Relaxed structures: Pm-3n Nb3Ge(100) on Pm-3m ZrRu(100)

2 cells of Nb3Ge(100) on 5 of ZrRu(100), with [01-1] along [012]; the film is strained by +0.2% and +0.2% in the plane and +0.0% along its normal. The learned potential PET-MAD placed the film on the substrate, for up to three pairs of terminations. DFT then relaxed up to 6 Å on each side of the interface, with the rest of the substrate held and the rest of the film rigid, and the same atoms of each slab alone.

The interface (10 Ge, 30 Nb, 20 Ru and 20 Zr atoms), relaxed in r2SCAN+rVV10:
80
Lattice="3.2541 6.5082 0 -6.5082 3.2541 0 0 0 38.4" pbc="T T F"
Zr 0 0.003 7.299
Zr -3.254 3.257 7.299
Zr 0 3.257 7.299
Zr -3.254 6.511 7.299
Zr 0 6.511 7.299
Ru -1.628 1.625 8.852
Ru -4.882 4.879 8.852
Ru -1.628 4.879 8.852
Ru 1.626 4.879 8.852
Ru -1.628 8.133 8.852
Zr -6.504 3.257 10.544
Zr -3.249 3.257 10.544
Zr 0.005 3.257 10.544
Zr -3.249 6.511 10.544
Zr 0.005 6.511 10.544
Ru -1.627 1.627 12.165
Ru -4.881 4.881 12.165
Ru -1.627 4.881 12.165
Ru 1.627 4.881 12.165
Ru -1.627 8.135 12.165
Zr -3.25 3.241 13.748
Zr 0.02 3.231 13.778
Zr -3.241 6.502 13.808
Zr 0.021 6.486 13.783
Zr -3.239 9.732 13.88
Ru -1.578 4.85 15.346
Ru -1.595 1.58 15.382
Ru -4.854 4.84 15.389
Ru 1.687 4.849 15.433
Ru -1.632 8.082 15.424
Zr -3.212 3.189 16.857
Zr 0.047 3.169 16.984
Zr 0.102 6.458 16.97
Zr -3.176 6.433 17.092
Zr -6.468 3.282 17.465
Ru -1.499 4.882 18.507
Ru 1.855 4.519 18.726
Ru -1.595 8.004 18.701
Ru -2.08 2.11 18.942
Ru 0.522 2.274 19.415
Nb -3.993 4.08 19.413
Nb 0.424 6.231 19.754
Nb -2.436 6.471 20.926
Nb -3.137 8.998 20.877
Nb -1.508 4.044 21.114
Ge -3.633 2.002 21.169
Nb -0.886 1.561 21.33
Ge 1.336 3.792 21.251
Nb -4.426 4.47 22.125
Nb 0.389 6.084 22.332
Ge -2.017 5.283 23.614
Nb -1.605 8.092 23.603
Ge -0.317 0.354 23.696
Nb -2.385 2.469 23.675
Nb 0.019 3.224 23.665
Nb -3.997 7.312 23.651
Nb -4.416 4.466 24.869
Nb 0.451 6.091 24.919
Nb -0.762 1.614 26.185
Ge -3.611 2.016 26.182
Ge 1.271 3.643 26.182
Nb -1.579 4.052 26.185
Nb -2.389 6.495 26.185
Nb -3.206 8.933 26.185
Nb -4.425 4.457 27.485
Nb 0.456 6.085 27.485
Ge -0.359 0.388 28.67
Nb -2.387 2.425 28.738
Nb 0.047 3.237 28.733
Ge -1.986 5.269 28.67
Nb -4.014 7.306 28.738
Nb -1.58 8.118 28.733
Nb -4.425 4.462 30.174
Nb 0.457 6.089 30.174
Nb -0.754 1.563 31.147
Nb -2.381 6.444 31.147
Ge -3.612 2.019 31.16
Ge 1.269 3.647 31.16
Nb -1.6 4.101 31.152
Nb -3.227 8.982 31.152

The strained slab of Pm-3n Nb3Ge(100) alone (10 Ge and 30 Nb atoms), relaxed in r2SCAN+rVV10:
40
Lattice="3.2541 6.5082 0 -6.5082 3.2541 0 0 0 25.6" pbc="T T F"
Nb -4.25 4.244 7.17
Nb 0.631 5.871 7.17
Nb -0.574 1.359 8.441
Ge -3.435 1.804 8.36
Ge 1.447 3.431 8.36
Nb -1.414 3.876 8.442
Nb -2.201 6.24 8.441
Nb -3.041 8.757 8.442
Nb -4.247 4.245 9.581
Nb 0.634 5.872 9.581
Nb -2.181 2.222 10.916
Nb 0.194 3.014 10.915
Nb -3.808 7.103 10.916
Nb -1.433 7.895 10.915
Ge -0.18 0.177 10.954
Ge -1.807 5.058 10.954
Nb -4.249 4.244 12.215
Nb 0.632 5.871 12.215
Nb -0.585 1.4 13.472
Ge -3.433 1.802 13.469
Ge 1.448 3.429 13.469
Nb -1.401 3.837 13.472
Nb -2.212 6.281 13.472
Nb -3.029 8.718 13.472
Nb -4.248 4.243 14.773
Nb 0.633 5.87 14.773
Ge -0.181 0.174 15.957
Nb -2.21 2.211 16.025
Nb 0.224 3.023 16.02
Ge -1.809 5.055 15.957
Nb -3.837 7.092 16.025
Nb -1.403 7.904 16.02
Nb -4.247 4.247 17.461
Nb 0.634 5.875 17.461
Nb -0.577 1.349 18.434
Ge -3.435 1.805 18.448
Ge 1.447 3.432 18.448
Nb -1.423 3.887 18.439
Nb -2.204 6.23 18.434
Nb -3.05 8.768 18.439

The interface (10 Ge, 30 Nb, 20 Ru and 20 Zr atoms), relaxed in r2SCAN+rVV10:
80
Lattice="3.2541 6.5082 0 -6.5082 3.2541 0 0 0 38.4" pbc="T T F"
Zr 0 0.003 6.904
Zr -3.254 3.257 6.904
Zr 0 3.257 6.904
Zr -3.254 6.511 6.904
Zr 0 6.511 6.904
Ru -1.628 1.625 8.457
Ru -4.882 4.879 8.457
Ru -1.628 4.879 8.457
Ru 1.626 4.879 8.457
Ru -1.628 8.133 8.457
Zr -6.504 3.257 10.149
Zr -3.249 3.257 10.149
Zr 0.005 3.257 10.149
Zr -3.249 6.511 10.149
Zr 0.005 6.511 10.149
Ru -1.627 1.627 11.77
Ru -4.881 4.881 11.77
Ru -1.627 4.881 11.77
Ru 1.627 4.881 11.77
Ru -1.627 8.135 11.77
Zr 0.002 0.004 13.406
Zr -3.25 3.254 13.423
Zr 0.001 3.255 13.438
Zr -3.255 6.513 13.425
Zr 0 6.507 13.404
Ru -1.624 1.642 14.978
Ru -4.874 4.889 15.008
Ru -1.627 4.881 15.008
Ru 1.63 4.872 14.98
Ru -1.624 8.138 14.95
Zr -6.474 3.285 16.655
Zr -3.23 3.29 16.726
Zr -3.265 6.489 16.736
Zr -0.026 6.488 16.65
Zr 0.005 3.258 16.776
Ru -1.615 8.152 17.952
Ru -1.667 1.523 18.051
Ru 1.668 4.994 18.056
Ru -4.873 4.914 18.263
Ru -1.618 4.86 18.257
Nb -3.6 1.99 20.143
Nb -2.837 7.762 20.149
Nb -1.16 2.904 20.173
Nb 1.246 3.602 20.191
Ge -3.223 4.878 20.238
Ge 1.666 6.508 20.189
Nb -5.633 4.027 21.193
Nb -0.8 5.724 21.191
Nb -2.013 1.241 22.646
Nb -2.804 3.642 22.649
Nb 2.091 5.267 22.648
Ge 0.038 3.254 22.688
Nb -3.624 6.117 22.652
Ge -1.587 8.134 22.663
Nb -5.658 4.057 23.874
Nb -0.77 5.706 23.875
Nb -3.62 2.03 25.177
Nb -1.183 2.848 25.174
Nb 1.262 3.657 25.177
Ge -3.214 4.88 25.177
Ge 1.667 6.507 25.177
Nb -2.81 7.729 25.174
Nb -5.655 4.067 26.473
Nb -0.774 5.694 26.473
Ge 0.038 3.252 27.669
Ge -1.589 8.133 27.669
Nb -1.999 1.23 27.759
Nb -2.808 3.652 27.762
Nb 2.073 5.279 27.762
Nb -3.626 6.111 27.759
Nb -5.657 4.067 29.109
Nb -0.775 5.694 29.109
Nb -3.669 2.022 30.238
Nb -1.138 2.865 30.231
Nb 1.212 3.65 30.238
Nb -2.766 7.747 30.231
Ge -3.218 4.884 30.285
Ge 1.663 6.511 30.285
Nb -5.658 4.071 31.501
Nb -0.777 5.698 31.501

The strained slab of Pm-3n Nb3Ge(100) alone (10 Ge and 30 Nb atoms), relaxed in r2SCAN+rVV10:
40
Lattice="3.2541 6.5082 0 -6.5082 3.2541 0 0 0 25.6" pbc="T T F"
Ge -3.201 4.887 7.106
Ge 1.68 6.514 7.104
Nb -3.647 2.026 7.175
Nb -1.125 2.867 7.174
Nb 1.233 3.654 7.178
Nb -2.753 7.749 7.17
Nb -5.64 4.07 8.127
Nb -0.762 5.704 8.127
Nb -1.987 1.244 9.603
Ge 0.053 3.259 9.643
Nb -2.789 3.648 9.603
Nb 2.093 5.275 9.602
Nb -3.613 6.125 9.604
Ge -1.574 8.14 9.642
Nb -5.641 4.072 10.838
Nb -0.76 5.7 10.838
Nb -3.606 2.036 12.128
Nb -1.169 2.855 12.125
Nb 1.275 3.663 12.128
Ge -3.2 4.887 12.128
Ge 1.681 6.514 12.128
Nb -2.796 7.736 12.125
Nb -5.641 4.074 13.424
Nb -0.76 5.701 13.424
Ge 0.051 3.258 14.62
Ge -1.576 8.139 14.62
Nb -1.986 1.236 14.71
Nb -2.795 3.659 14.713
Nb 2.086 5.286 14.713
Nb -3.613 6.117 14.71
Nb -5.643 4.074 16.06
Nb -0.762 5.701 16.06
Nb -3.656 2.029 17.19
Nb -1.125 2.872 17.182
Nb 1.225 3.656 17.19
Ge -3.205 4.89 17.236
Ge 1.677 6.517 17.236
Nb -2.752 7.753 17.182
Nb -5.645 4.077 18.452
Nb -0.763 5.704 18.452

The interface (10 Ge, 30 Nb, 20 Ru and 20 Zr atoms), relaxed in r2SCAN+rVV10:
80
Lattice="3.2541 6.5082 0 -6.5082 3.2541 0 0 0 38.4" pbc="T T F"
Ru -1.629 1.621 7.144
Ru -4.883 4.875 7.144
Ru -1.629 4.875 7.144
Ru 1.625 4.875 7.144
Ru -1.629 8.129 7.144
Zr -3.255 3.247 8.396
Zr -0.001 3.247 8.396
Zr -3.255 6.502 8.396
Zr -0.001 6.502 8.396
Zr -3.255 9.756 8.396
Ru -1.628 1.624 10.13
Ru -4.882 4.878 10.13
Ru -1.628 4.878 10.13
Ru 1.626 4.878 10.13
Ru -1.628 8.133 10.13
Zr 0 0 11.688
Zr -3.254 3.254 11.688
Zr 0 3.254 11.688
Zr -3.254 6.508 11.688
Zr 0 6.508 11.688
Ru -1.628 1.625 13.356
Ru -4.881 4.882 13.35
Ru -1.625 4.884 13.357
Ru 1.63 4.884 13.362
Ru -1.63 8.133 13.361
Zr -3.257 3.247 14.937
Zr 0.004 3.263 14.937
Zr -3.257 6.518 14.952
Zr 0 6.51 14.972
Zr -3.251 9.755 14.951
Ru -4.88 4.883 16.542
Ru -1.613 1.624 16.563
Ru -1.64 4.889 16.564
Ru 1.615 4.887 16.623
Ru -1.614 8.134 16.622
Zr 0.018 0.107 18.191
Zr -3.169 3.264 18.203
Zr -0.081 3.25 18.205
Zr -3.27 6.407 18.195
Zr 0.001 6.512 18.31
Nb 1.491 4.598 19.905
Nb -1.491 8.428 19.903
Ge -4.878 4.892 20.841
Nb -1.309 2.087 21.012
Nb -1.932 4.445 21.003
Ge 0.006 6.519 21.276
Nb 2.913 6.215 21.39
Nb -2.903 6.819 21.396
Nb -3.993 2.48 22.392
Nb 0.749 4.052 22.395
Nb 0.415 1.268 23.672
Ge -1.622 3.266 23.679
Nb -3.659 5.263 23.675
Nb -1.233 6.12 23.727
Nb 1.244 6.92 23.727
Ge -3.248 8.148 23.808
Nb -4.043 2.467 24.962
Nb 0.801 4.065 24.963
Nb -1.216 2.045 26.263
Nb -2.027 4.489 26.263
Ge -4.875 4.891 26.26
Nb 2.855 6.116 26.263
Ge 0.006 6.518 26.26
Nb -2.843 6.926 26.263
Nb -4.062 2.451 27.564
Nb 0.819 4.078 27.564
Ge -1.623 3.263 28.748
Ge -3.25 8.144 28.748
Nb 0.41 1.23 28.811
Nb -3.651 5.3 28.816
Nb -1.218 6.112 28.811
Nb 1.23 6.927 28.816
Nb -4.062 2.455 30.252
Nb 0.819 4.082 30.252
Nb -1.237 2.095 31.23
Nb -2.019 4.438 31.225
Ge -4.876 4.894 31.239
Nb 2.863 6.065 31.225
Ge 0.005 6.521 31.239
Nb -2.864 6.976 31.23
